Relaxed structures: P4/nmm Ba2OTe(001) on P3221 SiO2(10-11)

4 cells of Ba2OTe(001) on 3 of SiO2(10-11), with [010] along [1-10-1]; the film is strained by +2.5% and −4.1% in the plane and +0.4% along its normal. The learned potential PET-MAD placed the film on the substrate, for up to three pairs of terminations. DFT then relaxed up to 6 Å on each side of the interface, with the rest of the substrate held and the rest of the film rigid, and the same atoms of each slab alone.

The interface (32 Ba, 124 O, 54 Si and 16 Te atoms), relaxed in r2SCAN+rVV10:
226
Lattice="-7.311 -6.8404 0 7.311 -6.8404 0 0 0 50.4" pbc="T T F"
O -4.094 -6.699 6.624
O 0.78 -6.699 6.624
O 5.654 -6.699 6.624
O -1.694 -8.196 6.771
O 3.18 -8.196 6.771
O 0.743 -1.355 6.771
Si -2.732 -6.988 7.235
Si 2.142 -6.988 7.235
Si 7.016 -6.988 7.235
O -3.172 -10.364 7.356
O 1.702 -10.364 7.356
O -0.735 -3.524 7.356
Si -1.994 -9.377 7.814
Si 2.88 -9.377 7.814
Si 0.443 -2.537 7.814
O 0.51 -12.634 7.969
O -1.927 -5.794 7.969
O 2.947 -5.794 7.969
Si 0.67 -11.102 8.362
O -0.741 -10.239 8.379
Si -1.767 -4.262 8.362
Si 3.107 -4.262 8.362
O -3.178 -3.399 8.379
O 1.696 -3.399 8.379
O -2.891 -8.199 8.813
O 1.983 -8.199 8.813
O -0.454 -1.358 8.813
O 1.455 -11.072 9.811
O -0.982 -4.232 9.811
O 3.892 -4.232 9.811
Si -3.702 -7.757 10.203
Si 1.172 -7.757 10.203
Si 6.046 -7.757 10.203
O -3.898 -6.143 10.182
O 0.976 -6.143 10.182
O 5.85 -6.143 10.182
O -5.158 -8.42 10.404
O -0.284 -8.42 10.404
O 4.59 -8.42 10.404
Si -4.792 -4.936 10.821
Si 0.082 -4.936 10.821
Si 4.956 -4.936 10.821
O -1.33 -10.636 11.4
O -2.744 -8.309 11.379
O 2.13 -8.309 11.379
O -3.767 -3.795 11.4
O 1.107 -3.795 11.4
O -0.307 -1.468 11.379
Si -1.305 -9.024 11.527
Si 3.569 -9.024 11.527
Si 1.132 -2.183 11.527
O -5.636 -5.576 12.037
O -0.762 -5.576 12.037
O 4.112 -5.576 12.037
O -0.762 -8.64 12.995
O 4.112 -8.64 12.995
O 1.675 -1.8 12.995
Si 1.132 -12.033 13.505
Si -1.305 -5.192 13.505
Si 3.569 -5.192 13.505
O 1.107 -10.421 13.632
O -1.33 -3.581 13.632
O 3.544 -3.581 13.632
O -0.345 -12.648 13.7
O -2.782 -5.807 13.7
O 2.092 -5.807 13.7
Si -4.701 -9.226 14.177
Si 0.173 -9.226 14.177
Si -2.264 -2.385 14.177
O -3.767 -8.031 14.722
O 1.107 -8.031 14.722
O 5.981 -8.031 14.722
O -5.219 -5.804 14.653
O -0.345 -5.804 14.653
O 4.529 -5.804 14.653
Si -3.742 -6.419 14.848
Si 1.132 -6.419 14.848
Si 6.006 -6.419 14.848
O -0.762 -9.812 15.358
O 4.112 -9.812 15.358
O 1.675 -2.971 15.358
O -0.762 -12.876 16.317
O -3.199 -6.035 16.317
O 1.675 -6.035 16.317
Si -1.305 -9.428 16.827
Si 3.569 -9.428 16.827
Si 1.132 -2.588 16.827
O -2.782 -10.043 17.022
O 2.092 -10.043 17.022
O -6.204 -7.816 16.953
O -1.33 -7.816 16.953
O 3.544 -7.816 16.953
O -0.345 -3.202 17.022
Si 0.173 -13.462 17.498
Si -2.264 -6.621 17.498
Si 2.61 -6.621 17.498
O 1.107 -12.267 18.043
O -0.345 -10.04 17.975
O -1.33 -5.426 18.043
O 3.544 -5.426 18.043
O -2.782 -3.2 17.975
O 2.092 -3.2 17.975
Si 1.132 -10.655 18.17
Si -1.305 -3.814 18.17
Si 3.569 -3.814 18.17
O -3.199 -7.207 18.68
O 1.675 -7.207 18.68
O 6.549 -7.207 18.68
O -3.199 -10.271 19.638
O 1.675 -10.271 19.638
O -0.762 -3.431 19.638
Si 1.106 -6.792 20.11
Si 5.98 -6.813 20.14
O -0.405 -7.327 20.242
Si -3.752 -6.85 20.164
O 1.201 -5.177 20.176
O -1.339 -12.042 20.316
O -5.223 -7.502 20.278
O 4.487 -7.389 20.342
O -3.883 -5.254 20.397
Si -2.231 -10.793 20.822
Si 0.244 -4.021 20.751
Si 2.541 -10.839 20.898
O -0.36 -0.625 21.247
O 3.551 -9.651 21.303
O -1.248 -9.609 21.306
O -2.77 -7.457 21.306
O 2.01 -7.47 21.253
Si 3.5 -8.043 21.448
O 1.128 -2.834 21.368
Si 1.123 -1.218 21.446
Si -1.248 -7.992 21.455
O -0.629 -4.71 21.92
O 4.157 -4.412 22.067
O 1.669 -11.239 22.227
O -0.528 -7.59 22.834
O 3.917 -7.665 22.949
O -5.636 -7.626 22.88
Si -1.185 -4.21 23.331
O -1.502 -2.64 23.284
Si 3.653 -4.17 23.571
O -2.42 -5.177 23.672
Si 1.425 -10.888 23.811
O 2.352 -5.105 23.789
O -4.059 -9.497 23.9
O 1.261 -9.284 23.939
Si 5.002 -8.249 23.994
O 6.061 -7.009 24.144
Si 0.084 -8.162 24.236
Si -5.039 -8.239 24.256
O 0.13 -11.683 24.403
O -0.1 -4.403 24.531
O 4.824 -4.636 24.612
O -4.661 -4.589 24.746
O -3.957 -7.104 24.761
Si -1.205 -12.439 24.893
O 0.899 -6.87 24.941
Si -3.393 -5.605 24.874
Si 1.208 -5.271 24.916
O -1.015 -8.717 25.179
O 4.419 -8.706 25.389
O 1.198 -1.605 25.394
Ba -0.941 -2.702 26.843
Ba 2.657 -7.605 26.91
Ba -2.083 -9.611 27.082
Te -2.23 -5.836 27.116
Te 1.992 -4.35 27.126
Ba -5.525 -6.63 27.161
Te 5.793 -6.146 27.39
Te 1.388 -10.292 27.913
O -1.381 -2.944 29.43
O -1.97 -9.949 29.647
O -5.323 -6.856 29.606
O 2.19 -6.94 29.565
Ba -3.888 -4.979 30.373
Ba 3.508 -5.019 30.441
Ba -0.124 -4.835 30.38
Ba -0.24 -11.561 30.546
Ba 0.262 -8.243 30.469
Ba 3.904 -8.522 30.557
Ba 0.17 -1.33 30.71
Ba -3.5 -8.396 30.767
O 1.829 -10.025 31.412
O -1.826 -6.605 31.412
O 5.485 -6.605 31.412
O 1.829 -3.185 31.412
Te -1.824 -10.025 33.505
Te -5.479 -6.604 33.505
Te 1.832 -6.604 33.505
Te -1.824 -3.184 33.505
Ba 1.829 -10.025 33.859
Ba -1.826 -6.605 33.859
Ba 5.485 -6.605 33.859
Ba 1.829 -3.185 33.859
Ba -1.828 -10.025 37.182
Ba -5.484 -6.605 37.182
Ba 1.827 -6.605 37.182
Ba -1.828 -3.184 37.182
Te 1.828 -10.025 37.535
Te -1.828 -6.605 37.535
Te 5.483 -6.605 37.535
Te 1.828 -3.184 37.535
O -1.826 -10.025 39.628
O -5.481 -6.605 39.628
O 1.83 -6.605 39.628
O -1.826 -3.185 39.628
Ba -0.002 -11.737 40.51
Ba -3.658 -8.317 40.51
Ba -0.005 -8.317 40.515
Ba 3.653 -8.317 40.51
Ba -3.661 -4.897 40.515
Ba -0.002 -4.896 40.51
Ba 3.65 -4.897 40.515
Ba -0.005 -1.477 40.515
O 1.836 -10.022 41.423
O -1.82 -6.601 41.423
O 5.491 -6.601 41.423
O 1.836 -3.181 41.423
Te -1.816 -10.021 43.48
Te -5.472 -6.6 43.48
Te 1.839 -6.6 43.48
Te -1.816 -3.18 43.48
Ba 1.833 -10.021 43.811
Ba -1.822 -6.6 43.811
Ba 5.489 -6.6 43.811
Ba 1.833 -3.18 43.811

The strained slab of P4/nmm Ba2OTe(001) alone (32 Ba, 16 O and 16 Te atoms), relaxed in r2SCAN+rVV10:
64
Lattice="-7.311 -6.8404 0 7.311 -6.8404 0 0 0 30.24" pbc="T T F"
Ba -1.808 -10.026 6.829
Ba -5.464 -6.606 6.829
Ba 1.847 -6.606 6.829
Ba -1.808 -3.186 6.829
Te 1.851 -10.026 7.158
Te -1.805 -6.606 7.158
Te 5.506 -6.606 7.158
Te 1.851 -3.186 7.158
O -1.807 -10.025 9.219
O -5.462 -6.605 9.219
O 1.849 -6.605 9.219
O -1.807 -3.185 9.219
Ba 0.02 -11.737 10.129
Ba -3.636 -8.317 10.129
Ba 0.02 -8.317 10.129
Ba 3.675 -8.317 10.129
Ba -3.636 -4.897 10.129
Ba 0.02 -4.897 10.129
Ba 3.675 -4.897 10.129
Ba 0.02 -1.476 10.129
O 1.846 -10.027 11.012
O -1.809 -6.606 11.012
O 5.502 -6.606 11.012
O 1.847 -3.186 11.012
Te -1.807 -10.026 13.105
Te -5.462 -6.606 13.105
Te 1.849 -6.606 13.105
Te -1.807 -3.185 13.105
Ba 1.846 -10.026 13.459
Ba -1.809 -6.606 13.459
Ba 5.502 -6.606 13.459
Ba 1.846 -3.186 13.459
Ba -1.811 -10.026 16.782
Ba -5.467 -6.606 16.782
Ba 1.844 -6.606 16.782
Ba -1.811 -3.186 16.782
Te 1.845 -10.026 17.135
Te -1.811 -6.606 17.135
Te 5.5 -6.606 17.135
Te 1.845 -3.186 17.135
O -1.808 -10.026 19.228
O -5.464 -6.606 19.228
O 1.847 -6.606 19.228
O -1.809 -3.186 19.228
Ba 0.015 -11.738 20.11
Ba -3.641 -8.318 20.11
Ba 0.012 -8.318 20.115
Ba 3.67 -8.318 20.11
Ba -3.644 -4.898 20.115
Ba 0.015 -4.897 20.11
Ba 3.667 -4.898 20.115
Ba 0.012 -1.478 20.115
O 1.853 -10.023 21.023
O -1.803 -6.603 21.023
O 5.508 -6.603 21.023
O 1.853 -3.182 21.023
Te -1.799 -10.022 23.08
Te -5.455 -6.601 23.08
Te 1.856 -6.601 23.08
Te -1.799 -3.181 23.08
Ba 1.85 -10.022 23.411
Ba -1.805 -6.601 23.411
Ba 5.506 -6.601 23.411
Ba 1.851 -3.181 23.411

The interface (32 Ba, 124 O, 54 Si and 16 Te atoms), relaxed in r2SCAN+rVV10:
226
Lattice="-7.311 -6.8404 0 7.311 -6.8404 0 0 0 53.76" pbc="T T F"
O -0.618 -11.086 7.003
O -3.055 -4.245 7.003
O 1.819 -4.245 7.003
Si -1.241 -10.576 8.296
Si -3.678 -3.736 8.296
Si 1.196 -3.736 8.296
O -1.223 -8.845 8.495
O 3.651 -8.845 8.495
O 1.214 -2.004 8.495
O -2.802 -10.886 8.683
O 2.072 -10.886 8.683
O -0.365 -4.046 8.683
Si -1.845 -7.809 9.458
Si 3.029 -7.809 9.458
Si 0.592 -0.969 9.458
O -6.16 -6.359 9.554
O -1.286 -6.359 9.554
O 3.588 -6.359 9.554
Si 1.095 -11.535 9.745
O -0.416 -11.012 9.691
Si -1.342 -4.695 9.745
Si 3.532 -4.695 9.745
O -2.853 -4.172 9.691
O 2.021 -4.172 9.691
O -3.141 -8.167 10.3
O 1.733 -8.167 10.3
O -0.704 -1.326 10.3
O 1.631 -11.27 11.252
O -0.806 -4.429 11.252
O 4.068 -4.429 11.252
Si -3.751 -7.775 11.774
Si 1.123 -7.775 11.774
Si 5.997 -7.775 11.774
O -5.261 -8.377 11.87
O -0.387 -8.377 11.87
O 4.487 -8.377 11.87
O -3.767 -6.181 11.877
O 1.107 -6.181 11.877
O 5.981 -6.181 11.877
Si -4.716 -4.979 12.404
Si 0.158 -4.979 12.404
Si 5.032 -4.979 12.404
O -1.33 -10.636 12.949
O -2.799 -8.429 12.89
O 2.075 -8.429 12.89
O -3.767 -3.795 12.949
O 1.107 -3.795 12.949
O -0.362 -1.588 12.89
Si -1.305 -9.024 13.075
Si 3.569 -9.024 13.075
Si 1.132 -2.183 13.075
O -5.636 -5.576 13.585
O -0.762 -5.576 13.585
O 4.112 -5.576 13.585
O -0.762 -8.64 14.544
O 4.112 -8.64 14.544
O 1.675 -1.8 14.544
Si 1.132 -12.033 15.054
Si -1.305 -5.192 15.054
Si 3.569 -5.192 15.054
O -0.345 -12.648 15.249
O 1.107 -10.421 15.18
O -2.782 -5.807 15.249
O 2.092 -5.807 15.249
O -1.33 -3.581 15.18
O 3.544 -3.581 15.18
Si -4.701 -9.226 15.725
Si 0.173 -9.226 15.725
Si -2.264 -2.385 15.725
O -5.219 -5.804 16.202
O -0.345 -5.804 16.202
O 4.529 -5.804 16.202
O -3.767 -8.031 16.27
O 1.107 -8.031 16.27
O 5.981 -8.031 16.27
Si -3.742 -6.419 16.397
Si 1.132 -6.419 16.397
Si 6.006 -6.419 16.397
O -0.762 -9.812 16.907
O 4.112 -9.812 16.907
O 1.675 -2.971 16.907
O -0.762 -12.876 17.865
O -3.199 -6.035 17.865
O 1.675 -6.035 17.865
Si -1.305 -9.428 18.375
Si 3.569 -9.428 18.375
Si 1.132 -2.588 18.375
O -6.204 -7.816 18.502
O -1.33 -7.816 18.502
O 3.544 -7.816 18.502
O -2.782 -10.043 18.57
O 2.092 -10.043 18.57
O -0.345 -3.202 18.57
Si 0.173 -13.462 19.047
Si -2.264 -6.621 19.047
Si 2.61 -6.621 19.047
O -0.345 -10.04 19.524
O -2.782 -3.2 19.524
O 2.092 -3.2 19.524
O 1.107 -12.267 19.592
O -1.33 -5.426 19.592
O 3.544 -5.426 19.592
Si 1.132 -10.655 19.719
Si -1.305 -3.814 19.719
Si 3.569 -3.814 19.719
O -3.199 -7.207 20.229
O 1.675 -7.207 20.229
O 6.549 -7.207 20.229
O -3.199 -10.271 21.187
O 1.675 -10.271 21.187
O -0.762 -3.431 21.187
Si -3.857 -6.799 21.622
Si 1.037 -6.794 21.642
Si 5.908 -6.796 21.639
O -5.374 -7.367 21.708
O -0.48 -7.369 21.701
O 4.392 -7.364 21.73
O -1.351 -12.056 21.867
O -3.799 -5.223 21.882
O 1.043 -5.222 21.923
Si -2.265 -10.819 22.386
Si 2.589 -10.827 22.402
Si 0.11 -3.988 22.43
O -1.235 -9.633 22.757
O 3.6 -9.627 22.789
O 1.135 -2.791 22.774
Si -1.266 -8.055 22.938
O -2.936 -7.546 22.909
Si 1.136 -1.214 22.944
Si 3.595 -8.045 22.971
O 1.953 -7.465 22.994
O -0.493 -0.617 22.996
O 4.146 -4.37 23.64
O 1.689 -11.249 23.651
O -0.806 -4.369 23.689
O -5.364 -7.656 24.27
O -0.471 -7.61 24.268
O 4.401 -7.614 24.297
Si -3.774 -7.618 24.585
Si 1.1 -7.625 24.695
Si 5.975 -7.61 24.705
O -3.162 -8.995 25.077
O 1.712 -9.041 25.061
O -3.319 -6.23 25.099
Si 3.819 -3.78 25.149
O -0.726 -2.179 25.093
Si 1.388 -10.658 25.168
Si -1.055 -3.792 25.23
O 2.261 -3.961 25.406
O -0.169 -10.79 25.467
O 1.569 -6.417 25.541
O 6.427 -6.388 25.537
O -2.572 -3.913 25.689
O 2.325 -11.372 26.228
O -0.08 -4.515 26.243
O 4.742 -4.512 26.196
Si -3.458 -5.135 26.389
Si -1.021 -11.813 26.468
Si 1.478 -4.994 26.455
O -3.066 -5.848 27.683
O -0.569 -11.95 27.921
O 1.991 -5.087 27.893
Ba 0.614 -10.736 29.991
Ba -3.009 -7.108 29.996
Ba 4.27 -7.025 30.005
Ba 0.703 -3.886 29.999
Te -6.638 -7.315 30.514
Te 0.6 -7.311 30.486
Te -3.003 -3.627 30.458
Te -3.005 -10.504 30.584
O 4.286 -7.153 32.41
O 0.632 -10.662 32.477
O -3.014 -7.143 32.498
O 0.654 -3.82 32.474
Ba 2.458 -8.912 33.335
Ba -1.183 -2.069 33.333
Ba -1.186 -12.325 33.396
Ba -4.838 -8.902 33.367
Ba -1.191 -8.904 33.363
Ba -4.845 -5.49 33.395
Ba -1.19 -5.487 33.392
Ba 2.462 -5.485 33.408
O -3.017 -10.618 34.297
O -6.673 -7.198 34.297
O 0.638 -7.198 34.297
O -3.018 -3.777 34.297
Te 0.64 -10.617 36.391
Te -3.015 -7.197 36.391
Te 4.296 -7.197 36.391
Te 0.64 -3.777 36.391
Ba -3.018 -10.617 36.744
Ba -6.673 -7.197 36.744
Ba 0.638 -7.197 36.744
Ba -3.018 -3.777 36.744
Ba 0.636 -10.617 40.067
Ba -3.02 -7.197 40.067
Ba 4.291 -7.197 40.067
Ba 0.636 -3.777 40.067
Te -3.019 -10.617 40.421
Te -6.675 -7.197 40.421
Te 0.636 -7.197 40.421
Te -3.019 -3.777 40.421
O 0.638 -10.618 42.514
O -3.017 -7.197 42.514
O 4.294 -7.197 42.514
O 0.638 -3.777 42.514
Ba -1.197 -12.33 43.401
Ba -4.852 -8.909 43.401
Ba -1.194 -8.909 43.395
Ba 2.459 -8.909 43.401
Ba -4.849 -5.489 43.395
Ba -1.197 -5.489 43.401
Ba 2.462 -5.489 43.395
Ba -1.194 -2.069 43.395
O -3.011 -10.614 44.309
O -6.667 -7.194 44.309
O 0.644 -7.194 44.309
O -3.011 -3.774 44.309
Te 0.648 -10.613 46.365
Te -3.008 -7.193 46.365
Te 4.303 -7.193 46.365
Te 0.648 -3.772 46.365
Ba -3.014 -10.613 46.696
Ba -6.669 -7.193 46.696
Ba 0.642 -7.193 46.696
Ba -3.014 -3.772 46.696
